Relaxed structures from a DFT study of Sc on Ga's site next to a vacancy of Ga in GaN (P63mc)

They can include metastable forms and reference structures, such as a clean host or a free molecule. Learned potentials proposed many of the starting structures, and made any amorphous part.

A periodic cell (Ga76N78Sc, charge -2, net moment 1 μB), relaxed in HSE06:
155
Lattice="11.1438 -2.7574 5.1846 -1.592 -8.2721 10.3692 6.3679 -5.5148 -10.3692" pbc="T T T"
N 7.953 -6.591 -8.458
Ga 6.356 -7.385 -7.777
N 6.359 -7.358 -5.825
N 9.55 -7.361 -5.83
N 12.724 -7.347 -5.827
N 4.734 -4.615 -5.791
Ga 6.369 -9.191 -5.182
Ga 4.769 -6.439 -5.174
Ga 7.954 -6.426 -5.195
Ga 11.129 -6.428 -5.195
N 6.378 -9.194 -3.25
N 6.358 -3.676 -3.253
N 9.558 -9.19 -3.236
N 12.731 -9.19 -3.232
N 15.91 -9.2 -3.22
N 4.776 -6.447 -3.222
N 7.951 -6.442 -3.233
N 11.124 -6.431 -3.237
N 3.179 -3.677 -3.225
Ga 7.956 -10.108 -2.595
Ga 11.14 -10.112 -2.593
Ga 14.322 -10.112 -2.59
Ga 6.366 -7.372 -2.577
Ga 9.539 -7.352 -2.596
Ga 12.709 -7.351 -2.589
Ga 15.885 -7.332 -2.587
Ga 4.78 -4.601 -2.604
Ga 7.947 -4.596 -2.619
Ga 4.783 -10.107 -2.533
N 7.974 -10.096 -0.654
N 4.763 -9.954 -0.688
N 7.967 -4.588 -0.654
N 6.519 -12.967 -0.622
N 11.15 -10.105 -0.639
N 14.323 -10.116 -0.64
N 12.725 -7.352 -0.636
N 3.157 -7.323 -0.632
N 6.394 -7.34 -0.63
N 9.557 -7.345 -0.642
N 4.791 -4.615 -0.644
N 11.148 -4.592 -0.645
N 3.221 -1.894 -0.646
Ga 14.336 -11.953 0.002
Ga 7.974 -11.948 -0.036
Ga 11.165 -11.947 0.001
Ga 3.219 -9.204 -0.004
Ga 6.331 -9.235 -0.011
Ga 9.547 -9.189 -0.004
Ga 12.738 -9.19 0.003
Ga 4.782 -6.459 -0.013
Ga 7.962 -6.427 -0.006
Ga 11.141 -6.429 -0.001
Ga 14.318 -6.432 0.01
Ga 3.201 -3.703 -0.004
Ga 6.371 -3.68 -0.012
Ga 1.615 -0.943 -0.031
N 9.552 -14.705 1.948
N 8.086 -11.868 1.909
N 14.33 -11.948 1.936
N 6.375 -3.673 1.95
N 9.555 -3.675 1.935
N 11.181 -11.942 1.954
N 3.15 -9.152 1.957
N 6.369 -9.188 1.958
N 9.573 -9.158 1.951
N 12.742 -9.187 1.954
N 1.577 -6.425 1.955
N 4.78 -6.44 1.951
N 7.964 -6.423 1.955
N 11.149 -6.426 1.951
N 3.202 -3.713 1.952
N 4.647 -11.897 2.125
Sc 6.315 -12.841 2.402
Ga 9.579 -12.851 2.578
Ga 12.76 -12.864 2.594
Ga 4.739 -10.108 2.563
Ga 7.977 -10.083 2.577
Ga 11.149 -10.104 2.586
Ga 14.331 -10.124 2.608
Ga 6.371 -7.363 2.58
Ga 12.737 -7.351 2.595
Ga 3.175 -7.34 2.589
Ga 9.558 -7.336 2.59
Ga 1.589 -4.595 2.589
Ga 4.791 -4.61 2.588
Ga 7.969 -4.587 2.591
Ga 11.148 -4.586 2.584
Ga 3.188 -1.87 2.578
Ga 6.372 -1.831 2.584
N 14.096 -15.751 4.458
N 9.556 -12.863 4.541
N 12.729 -12.853 4.547
N 7.958 -10.104 4.543
N 11.135 -10.103 4.543
N 9.549 -7.352 4.545
N 3.178 -7.339 4.547
N 6.369 -7.348 4.542
N 12.73 -7.349 4.548
N 1.594 -4.593 4.54
N 4.784 -4.594 4.544
N 7.96 -4.599 4.548
N 11.14 -4.613 4.531
N 6.374 -12.876 4.566
N 1.587 -10.106 4.551
N 4.767 -10.076 4.563
Ga 4.769 -11.948 5.117
Ga 12.707 -14.66 5.214
Ga 7.947 -11.953 5.169
Ga 11.143 -11.94 5.182
Ga 3.182 -9.182 5.186
Ga 6.359 -9.191 5.177
Ga 9.543 -9.192 5.18
Ga 12.728 -9.185 5.185
Ga 1.587 -6.429 5.196
Ga 4.775 -6.433 5.18
Ga 7.956 -6.438 5.181
Ga 11.144 -6.436 5.185
Ga 3.186 -3.678 5.181
Ga 6.372 -3.67 5.183
Ga 9.578 -3.71 5.214
N 12.681 -14.696 7.148
N 7.958 -11.946 7.136
N 11.134 -11.943 7.137
N 3.177 -9.186 7.14
N 6.367 -9.191 7.138
N 9.543 -9.199 7.134
N 11.123 -6.464 7.136
N 1.591 -6.429 7.136
N 4.777 -6.432 7.131
N 7.955 -6.437 7.135
Ga 9.546 -12.864 7.77
Ga 12.735 -12.857 7.779
Ga 1.588 -10.107 7.782
Ga 4.768 -10.117 7.761
Ga 7.955 -10.114 7.774
Ga 11.139 -10.108 7.777
Ga 6.363 -7.355 7.772
Ga 9.54 -7.367 7.778
Ga 3.178 -7.349 7.781
Ga 0.002 -7.348 7.879
N 4.784 -10.115 9.721
N 7.968 -10.105 9.729
N 11.145 -10.107 9.726
N 3.243 -7.354 9.721
N 6.385 -7.353 9.72
N 9.556 -7.357 9.726
Ga 7.961 -11.947 10.353
Ga 11.144 -11.94 10.38
Ga 3.182 -9.188 10.353
Ga 6.367 -9.189 10.355
Ga 9.563 -9.189 10.386
N 11.142 -11.945 12.321
N 6.369 -9.185 12.306
N 9.567 -9.19 12.33
Ga 7.983 -10.094 12.918

A periodic cell (Ga76N78Sc, charge -3), relaxed in HSE06:
155
Lattice="11.1438 -2.7574 5.1846 -1.592 -8.2721 10.3692 6.3679 -5.5148 -10.3692" pbc="T T T"
N 7.955 -6.481 -8.393
Ga 6.364 -7.36 -7.778
N 9.547 -7.361 -5.817
N 12.695 -7.362 -5.823
N 6.36 -7.349 -5.822
N 4.769 -4.596 -5.824
Ga 6.378 -9.194 -5.186
Ga 9.537 -9.203 -5.163
Ga 4.775 -6.43 -5.185
Ga 7.957 -6.426 -5.204
Ga 11.126 -6.436 -5.18
N 6.386 -9.17 -3.244
N 12.737 -9.189 -3.228
N 15.912 -9.197 -3.231
N 9.571 -9.148 -3.218
N 4.788 -6.434 -3.23
N 7.968 -6.419 -3.241
N 11.15 -6.418 -3.231
N 3.215 -3.703 -3.227
N 6.381 -3.675 -3.247
Ga 7.959 -10.151 -2.6
Ga 4.775 -10.086 -2.627
Ga 11.132 -10.118 -2.6
Ga 14.327 -10.112 -2.592
Ga 6.382 -7.354 -2.599
Ga 9.559 -7.336 -2.59
Ga 12.733 -7.348 -2.589
Ga 15.921 -7.346 -2.602
Ga 4.791 -4.596 -2.6
Ga 7.968 -4.586 -2.602
N 4.789 -9.949 -0.683
N 11.142 -4.588 -0.663
N 7.975 -10.098 -0.631
N 11.153 -10.105 -0.637
N 14.326 -10.104 -0.64
N 3.17 -7.312 -0.64
N 6.393 -7.319 -0.642
N 9.562 -7.338 -0.634
N 12.737 -7.341 -0.636
N 4.792 -4.602 -0.641
N 7.966 -4.585 -0.647
N 3.215 -1.874 -0.641
N 6.474 -12.926 -0.4
Sc 4.818 -11.972 -0.193
Ga 7.994 -11.968 -0.023
Ga 11.167 -11.951 -0.002
Ga 14.346 -11.95 0.008
Ga 3.187 -9.158 -0.016
Ga 6.392 -9.16 -0.012
Ga 9.555 -9.185 -0.007
Ga 12.737 -9.179 -0.001
Ga 4.785 -6.433 -0.007
Ga 7.975 -6.416 0.001
Ga 11.151 -6.406 0.016
Ga 14.331 -6.413 0.012
Ga 3.196 -3.684 -0.009
Ga 6.374 -3.673 -0.002
Ga 1.623 -0.934 -0.024
N 14.301 -11.888 1.947
N 3.181 -9.182 1.938
N 1.587 -6.432 1.948
N 4.776 -6.439 1.948
N 3.19 -3.691 1.949
N 9.534 -3.693 1.939
N 9.53 -14.708 1.953
N 4.754 -11.938 1.976
N 7.997 -11.933 1.979
N 11.153 -11.942 1.956
N 6.371 -9.188 1.953
N 9.55 -9.192 1.953
N 12.727 -9.167 1.952
N 11.113 -6.453 1.961
N 7.95 -6.438 1.956
N 6.359 -3.685 1.956
Ga 6.367 -12.871 2.497
Ga 9.56 -12.866 2.591
Ga 12.751 -12.871 2.577
Ga 4.771 -10.117 2.581
Ga 7.963 -10.114 2.589
Ga 11.146 -10.104 2.583
Ga 14.32 -10.08 2.59
Ga 3.178 -7.354 2.592
Ga 6.363 -7.358 2.596
Ga 9.547 -7.357 2.592
Ga 12.734 -7.319 2.58
Ga 1.592 -4.596 2.593
Ga 4.771 -4.606 2.598
Ga 7.962 -4.597 2.593
Ga 11.175 -4.559 2.581
Ga 3.173 -1.85 2.596
Ga 6.34 -1.84 2.59
N 14.191 -15.711 4.502
N 6.375 -12.87 4.513
N 12.742 -12.869 4.54
N 1.606 -10.108 4.522
N 4.78 -10.107 4.544
N 7.961 -10.105 4.549
N 11.143 -10.108 4.54
N 3.189 -7.361 4.525
N 6.36 -7.362 4.548
N 9.546 -7.362 4.549
N 12.732 -7.343 4.542
N 1.592 -4.587 4.526
N 7.933 -4.63 4.549
N 9.561 -12.87 4.55
N 4.766 -4.605 4.551
N 11.134 -4.603 4.551
Ga 12.705 -14.722 5.172
Ga 4.784 -11.953 5.155
Ga 7.955 -11.952 5.163
Ga 11.152 -11.947 5.181
Ga 3.18 -9.187 5.186
Ga 6.365 -9.197 5.188
Ga 9.552 -9.195 5.189
Ga 12.725 -9.173 5.184
Ga 7.951 -6.453 5.191
Ga 1.587 -6.438 5.246
Ga 4.758 -6.446 5.203
Ga 11.139 -6.425 5.178
Ga 6.356 -3.685 5.186
Ga 9.53 -3.706 5.175
N 12.724 -14.705 7.13
N 7.966 -11.943 7.122
N 11.15 -11.938 7.129
N 3.199 -9.195 7.135
N 6.38 -9.196 7.141
N 9.558 -9.195 7.136
N 4.826 -6.441 7.146
N 7.978 -6.44 7.143
N 11.141 -6.443 7.132
N 1.77 -6.334 7.081
Ga 9.56 -12.855 7.773
Ga 12.74 -12.864 7.771
Ga 1.564 -10.08 7.764
Ga 4.773 -10.107 7.77
Ga 7.971 -10.111 7.788
Ga 11.145 -10.106 7.808
Ga 6.384 -7.357 7.783
Ga 9.563 -7.363 7.793
Ga 3.154 -7.338 7.767
N 4.784 -10.114 9.726
N 7.97 -10.11 9.728
N 11.143 -10.104 9.738
N 3.24 -7.358 9.732
N 6.393 -7.354 9.734
N 9.564 -7.351 9.733
Ga 7.974 -11.943 10.364
Ga 11.151 -11.935 10.427
Ga 3.182 -9.189 10.358
Ga 6.379 -9.195 10.372
Ga 9.572 -9.198 10.48
N 11.146 -12.14 12.264
N 6.3 -9.19 12.313
N 9.371 -9.085 12.34
Ga 7.935 -10.112 12.926
